Relaxed structures: Pnna SnWO4(010) on P63/mmc MoSe2(0001)

2 cells of SnWO4(010) on 6 of MoSe2(0001), with [100] along [1-100]; the film is strained by +3.0% and −0.3% in the plane and −0.4% along its normal. The learned potential PET-MAD placed the film on the substrate, for up to three pairs of terminations. DFT then relaxed up to 6 Å on each side of the interface, with the rest of the substrate held and the rest of the film rigid, and the same atoms of each slab alone.

The interface (24 Mo, 64 O, 48 Se, 16 Sn and 16 W atoms), relaxed in r2SCAN+rVV10:
168
Lattice="0 5.733 0 -9.9299 0 0 0 0 64" pbc="T T F"
Se -8.27 0.955 7.713
Se -4.96 0.955 7.713
Se -1.65 0.955 7.713
Se -9.925 3.822 7.713
Se -6.615 3.822 7.713
Se -3.305 3.822 7.713
Mo -9.927 1.91 9.368
Mo -6.617 1.91 9.368
Mo -3.307 1.91 9.368
Mo -8.272 4.777 9.368
Mo -4.962 4.777 9.368
Mo -1.652 4.777 9.368
Se -8.273 0.954 11.017
Se -4.963 0.954 11.017
Se -1.653 0.954 11.017
Se -9.928 3.821 11.017
Se -6.617 3.821 11.017
Se -3.308 3.821 11.017
Se -6.62 1.911 14.302
Se -3.31 1.911 14.302
Se 0 1.911 14.302
Se -8.275 4.777 14.302
Se -4.965 4.777 14.302
Se -1.655 4.777 14.302
Mo -8.275 0.956 15.961
Mo -4.965 0.956 15.961
Mo -1.655 0.956 15.961
Mo -6.62 3.822 15.961
Mo -3.31 3.822 15.961
Mo 0 3.822 15.961
Se -6.62 1.911 17.62
Se -3.31 1.911 17.62
Se 0 1.911 17.62
Se -8.275 4.777 17.62
Se -4.965 4.777 17.62
Se -1.655 4.777 17.62
Se -8.275 0.956 20.865
Se -4.965 0.956 20.865
Se -1.655 0.956 20.865
Se -6.62 3.822 20.865
Se -3.31 3.822 20.865
Se 0 3.822 20.865
Mo -6.62 1.911 22.524
Mo -3.31 1.911 22.524
Mo 0 1.911 22.524
Mo -8.275 4.777 22.524
Mo -4.965 4.777 22.524
Mo -1.655 4.777 22.524
Se -8.275 0.956 24.183
Se -4.965 0.956 24.183
Se -1.655 0.956 24.183
Se -6.62 3.822 24.183
Se -3.31 3.822 24.183
Se 0 3.822 24.183
Se -6.632 1.889 27.429
Se -3.323 1.895 27.424
Se -0.01 1.896 27.427
Se -4.978 4.748 27.43
Se -8.285 4.752 27.429
Se -1.667 4.76 27.43
Mo -8.29 0.929 29.08
Mo -4.973 0.927 29.077
Mo -1.668 0.946 29.079
Mo -6.633 3.8 29.092
Mo -3.323 3.8 29.09
Mo -0.01 3.804 29.088
Se -6.628 1.871 30.727
Se -3.328 1.885 30.742
Se -0.01 1.889 30.745
Se -8.29 4.758 30.75
Se -1.666 4.778 30.729
Se -4.975 4.756 30.752
Sn -1.526 3.147 33.948
Sn -6.512 3.224 33.964
O -0.869 1.337 34.749
O -5.878 1.372 34.722
O -9.778 4.025 34.791
O -4.783 4.03 34.775
O -7.816 5.559 35.825
O -2.841 5.557 35.827
O -7.533 2.871 35.863
O -2.56 2.853 35.851
W -6.518 0.898 36.376
W -1.547 0.889 36.393
W -4.037 3.825 36.445
W -9.014 3.826 36.458
O -5.339 5.378 36.94
O -5.036 2.472 36.997
O -0.07 2.466 37.016
O -0.378 5.368 36.974
O -7.261 1.406 38.032
O -2.298 1.408 38.041
O -8.242 4.291 38.134
O -3.275 4.29 38.125
Sn -8.809 0.515 39.3
Sn -3.845 0.515 39.3
Sn -6.674 3.379 39.293
Sn -1.709 3.379 39.293
O -8.243 2.499 40.508
O -3.278 2.499 40.508
O -7.243 5.361 40.509
O -2.278 5.361 40.509
O -5.283 1.216 41.647
O -0.318 1.216 41.647
O -5.235 4.085 41.649
O -0.27 4.085 41.649
W -6.501 0.017 42.201
W -1.536 0.017 42.201
W -8.984 2.884 42.201
W -4.019 2.884 42.201
O -7.708 1.227 42.752
O -2.743 1.227 42.752
O -7.778 4.093 42.757
O -2.813 4.093 42.757
O -9.719 2.489 43.895
O -4.754 2.489 43.895
O -5.766 5.363 43.894
O -0.801 5.363 43.894
Sn -9.154 0.508 45.103
Sn -4.189 0.508 45.103
Sn -6.327 3.371 45.106
Sn -1.362 3.371 45.106
O -5.765 1.383 46.314
O -0.8 1.383 46.314
O -9.722 4.258 46.314
O -4.757 4.258 46.314
O -7.768 2.667 47.454
O -2.803 2.667 47.454
O -7.722 5.535 47.459
O -2.757 5.535 47.459
W -6.502 1 48.008
W -1.537 1 48.008
W -8.985 3.867 48.008
W -4.021 3.867 48.008
O -5.231 2.66 48.555
O -0.267 2.66 48.555
O -5.294 5.527 48.563
O -0.329 5.527 48.563
O -7.234 1.394 49.704
O -2.269 1.394 49.704
O -8.253 4.254 49.702
O -3.288 4.254 49.702
Sn -8.809 0.515 50.914
Sn -3.845 0.515 50.914
Sn -6.674 3.379 50.908
Sn -1.709 3.379 50.908
O -7.242 5.34 52.078
O -2.277 5.34 52.078
O -8.216 2.474 52.156
O -3.251 2.474 52.156
O -5.48 1.422 53.187
O -0.515 1.422 53.187
O -5.154 4.262 53.227
O -0.189 4.262 53.227
W -6.476 0.075 53.762
W -1.511 0.075 53.762
W -8.962 3.01 53.807
W -3.997 3.01 53.807
O -7.941 1.021 54.388
O -2.976 1.021 54.388
O -7.638 4.046 54.352
O -2.673 4.046 54.352
O -5.675 5.596 55.402
O -0.71 5.596 55.402
O -9.637 2.568 55.451
O -4.672 2.568 55.451
Sn -8.994 0.761 56.298
Sn -4.029 0.761 56.298

The strained slab of Pnna SnWO4(010) alone (64 O, 16 Sn and 16 W atoms), relaxed in r2SCAN+rVV10:
96
Lattice="0 5.733 0 -9.9299 0 0 0 0 35.84" pbc="T T F"
Sn -6.49 3.133 6.748
Sn -1.525 3.133 6.748
O -5.842 1.327 7.569
O -0.877 1.327 7.569
O -9.793 4.014 7.613
O -4.828 4.014 7.613
O -7.531 2.857 8.646
O -2.566 2.857 8.646
O -7.827 5.556 8.649
O -2.862 5.556 8.65
W -6.515 0.87 9.211
W -1.55 0.87 9.211
W -9.008 3.806 9.266
W -4.043 3.806 9.266
O -5.026 2.446 9.829
O -0.061 2.446 9.829
O -5.356 5.344 9.792
O -0.391 5.345 9.792
O -7.262 1.406 10.854
O -2.297 1.406 10.854
O -8.24 4.277 10.942
O -3.275 4.277 10.942
Sn -8.807 0.508 12.116
Sn -3.842 0.508 12.116
Sn -6.672 3.371 12.11
Sn -1.707 3.371 12.11
O -8.241 2.491 13.324
O -3.276 2.491 13.324
O -7.241 5.353 13.325
O -2.276 5.353 13.325
O -5.281 1.208 14.463
O -0.316 1.208 14.463
O -5.233 4.078 14.465
O -0.268 4.078 14.465
W -6.499 0.009 15.018
W -1.534 0.009 15.018
W -8.982 2.877 15.018
W -4.017 2.877 15.018
O -7.706 1.219 15.568
O -2.741 1.219 15.568
O -7.776 4.085 15.574
O -2.811 4.085 15.574
O -9.717 2.481 16.712
O -4.752 2.481 16.712
O -5.764 5.355 16.711
O -0.799 5.355 16.711
Sn -9.152 0.5 17.919
Sn -4.187 0.5 17.919
Sn -6.325 3.363 17.922
Sn -1.36 3.363 17.922
O -5.763 1.376 19.13
O -0.798 1.376 19.13
O -9.72 4.25 19.131
O -4.755 4.25 19.131
O -7.766 2.659 20.271
O -2.801 2.659 20.271
O -7.72 5.527 20.275
O -2.755 5.527 20.275
W -6.5 0.992 20.824
W -1.535 0.992 20.824
W -8.983 3.86 20.825
W -4.018 3.86 20.825
O -5.229 2.652 21.372
O -0.264 2.652 21.372
O -5.291 5.519 21.379
O -0.326 5.519 21.379
O -7.232 1.386 22.52
O -2.267 1.386 22.52
O -8.251 4.246 22.519
O -3.286 4.246 22.519
Sn -8.807 0.508 23.731
Sn -3.842 0.508 23.731
Sn -6.672 3.371 23.724
Sn -1.707 3.371 23.724
O -7.239 5.332 24.895
O -2.275 5.332 24.895
O -8.214 2.467 24.973
O -3.249 2.467 24.973
O -5.478 1.415 26.003
O -0.512 1.415 26.003
O -5.152 4.254 26.044
O -0.187 4.254 26.044
W -6.474 0.067 26.579
W -1.509 0.067 26.579
W -8.96 3.003 26.624
W -3.995 3.003 26.624
O -7.939 1.013 27.205
O -2.974 1.013 27.205
O -7.636 4.038 27.169
O -2.671 4.038 27.169
O -5.673 5.588 28.218
O -0.708 5.588 28.218
O -9.635 2.56 28.267
O -4.67 2.56 28.267
Sn -8.992 0.753 29.115
Sn -4.027 0.753 29.115
